Relaxed surfaces of Rh2MnGe (Fm-3m)

Miller indices refer to the conventional cell with roughly a = 6.0 Å. A slab's termination, or an adsorbate's site, needn't be the most stable one. Unless it was free, the lattice is the bulk crystal's, which may come from another functional.

A (110) slab (4 Ge, 4 Mn and 8 Rh atoms, net moment 17.8 μB), relaxed in RPBE:
16
Lattice="4.3281 0 0 0 6.1208 0 0 0 20.8321" pbc="T T F"
Mn 0 0 7.016
Ge 0 3.06 7.127
Rh 2.164 1.588 7.313
Rh 2.164 4.533 7.313
Ge 2.164 0 9.313
Rh 0 1.527 9.344
Rh 0 4.594 9.344
Mn 2.164 3.06 9.368
Mn 0 0 11.464
Rh 2.164 1.534 11.488
Ge 0 3.06 11.519
Rh 2.164 4.587 11.488
Rh 0 1.472 13.519
Rh 0 4.649 13.519
Ge 2.164 0 13.705
Mn 2.164 3.06 13.816

A (110) slab with H added as an adsorbate (8 Ge, 1 H, 8 Mn and 16 Rh atoms, net moment 35.5 μB), relaxed in RPBE with the first 16 atoms held:
33
Lattice="4.3281 6.1208 0 -4.3281 6.1208 0 0 0 20.8321" pbc="T T F"
Mn 0 0 5.766
Mn 0 6.121 5.766
Ge 0 3.06 5.877
Ge 0 9.181 5.877
Rh -2.164 4.533 6.063
Rh 2.164 4.533 6.063
Rh -2.164 7.709 6.063
Rh 2.164 7.709 6.063
Rh 0 1.527 8.094
Mn -2.164 3.06 8.118
Mn 2.164 3.06 8.118
Rh 0 4.594 8.094
Ge -2.164 6.121 8.063
Ge 2.164 6.121 8.063
Rh 0 7.648 8.094
Rh 0 10.715 8.094
Mn 0 0.007 10.214
Rh -2.163 4.589 10.24
Rh 2.163 4.589 10.24
Mn 0 6.114 10.214
Rh -2.165 7.653 10.24
Rh 2.165 7.653 10.24
Ge 0 3.06 10.256
Ge 0 9.181 10.276
Rh 0 1.499 12.312
Rh 0 4.622 12.312
Rh 0 7.568 12.264
Rh 0 10.794 12.264
Ge -2.164 6.121 12.468
Ge 2.164 6.121 12.468
Mn -2.145 9.181 12.6
Mn 2.145 9.181 12.6
H 0 3.06 13.304

A (110) slab with O added as an adsorbate (8 Ge, 8 Mn, 1 O and 16 Rh atoms, net moment 34.7 μB), relaxed in RPBE with the first 16 atoms held:
33
Lattice="4.3281 6.1208 0 -4.3281 6.1208 0 0 0 20.8321" pbc="T T F"
Mn 0 0 5.766
Mn 0 6.121 5.766
Ge 0 3.06 5.877
Ge 0 9.181 5.877
Rh -2.164 4.533 6.063
Rh 2.164 4.533 6.063
Rh -2.164 7.709 6.063
Rh 2.164 7.709 6.063
Rh 0 1.527 8.094
Mn -2.164 3.06 8.118
Mn 2.164 3.06 8.118
Rh 0 4.594 8.094
Ge -2.164 6.121 8.063
Ge 2.164 6.121 8.063
Rh 0 7.648 8.094
Rh 0 10.715 8.094
Mn 0 0.03 10.232
Ge 0.004 3.06 10.178
Rh 2.169 4.594 10.238
Mn 0 6.091 10.232
Rh -2.159 7.648 10.238
Rh -2.175 4.585 10.252
Rh 2.153 7.657 10.252
Ge 0.003 9.181 10.302
Rh 0.033 1.64 12.284
Rh 0.033 4.481 12.284
Rh -0.005 7.512 12.288
Rh -0.005 10.851 12.288
Ge 2.135 6.069 12.42
Ge -2.193 6.173 12.42
Mn -2.057 9.181 12.577
Mn 2.059 9.181 12.58
O -0.838 3.06 13.665

A (110) slab (8 Ge, 8 Mn and 16 Rh atoms, net moment 35.5 μB), relaxed in RPBE with the first 16 atoms held:
32
Lattice="4.3281 6.1208 0 -4.3281 6.1208 0 0 0 20.8321" pbc="T T F"
Mn 0 0 5.766
Mn 0 6.121 5.766
Ge 0 3.06 5.877
Ge 0 9.181 5.877
Rh -2.164 4.533 6.063
Rh 2.164 4.533 6.063
Rh -2.164 7.709 6.063
Rh 2.164 7.709 6.063
Rh 0 1.527 8.094
Mn -2.164 3.06 8.118
Mn 2.164 3.06 8.118
Rh 0 4.594 8.094
Ge -2.164 6.121 8.063
Ge 2.164 6.121 8.063
Rh 0 7.648 8.094
Rh 0 10.715 8.094
Mn 0.002 0.002 10.212
Rh -2.164 4.586 10.238
Rh 2.168 4.587 10.237
Mn 0.002 6.119 10.212
Rh -2.16 7.655 10.237
Rh 2.165 7.656 10.238
Ge 0.002 3.06 10.265
Ge 0.002 9.181 10.268
Rh 0.004 1.473 12.27
Rh 0.004 4.647 12.27
Rh 0.003 7.589 12.265
Rh 0.003 10.773 12.265
Ge -2.159 6.118 12.449
Ge 2.169 6.123 12.449
Mn -2.16 3.06 12.565
Mn -2.157 9.181 12.561

A (110) slab with CO added as an adsorbate (1 C, 8 Ge, 8 Mn, 1 O and 16 Rh atoms, net moment 35.4 μB), relaxed in RPBE with the first 16 atoms held:
34
Lattice="4.3281 6.1208 0 -4.3281 6.1208 0 0 0 20.8321" pbc="T T F"
Mn 0 0 5.766
Mn 0 6.121 5.766
Ge 0 3.06 5.877
Ge 0 9.181 5.877
Rh -2.164 4.533 6.063
Rh 2.164 4.533 6.063
Rh -2.164 7.709 6.063
Rh 2.164 7.709 6.063
Rh 0 1.527 8.094
Mn -2.164 3.06 8.118
Mn 2.164 3.06 8.118
Rh 0 4.594 8.094
Ge -2.164 6.121 8.063
Ge 2.164 6.121 8.063
Rh 0 7.648 8.094
Rh 0 10.715 8.094
Rh -2.166 4.592 10.244
Rh 2.166 4.592 10.243
Mn 0 6.14 10.218
Rh -2.162 7.649 10.244
Rh 2.161 7.649 10.244
Ge 0.001 9.182 10.226
Mn 0 12.223 10.218
Ge -0.001 3.06 10.282
Rh -0.003 1.392 12.272
Rh -0.003 4.729 12.272
Rh -0.004 7.748 12.357
Rh -0.004 10.616 12.357
Ge -2.166 6.122 12.454
Ge 2.162 6.12 12.454
Mn -2.072 3.061 12.588
Mn 2.063 3.061 12.581
C -0.023 9.178 13.861
O -0.039 9.182 15.05

A (111) slab (3 Ge, 3 Mn and 6 Rh atoms, net moment 13.5 μB), relaxed in r2SCAN with the first 4 atoms held:
12
Lattice="4.2683 0 0 -2.1342 3.6965 0 0 0 23.9239" pbc="T T F"
Rh 0 2.464 10.655
Ge 2.134 1.232 11.526
Rh 0 0 12.398
Mn 0 2.464 13.269
Rh 0 0 7.436
Ge 0 2.464 8.008
Rh 2.134 1.232 8.959
Mn 0 0 9.827
Rh 2.134 1.232 14.121
Ge 0 0 15.161
Rh 0 2.464 15.759
Mn 2.134 1.232 16.781
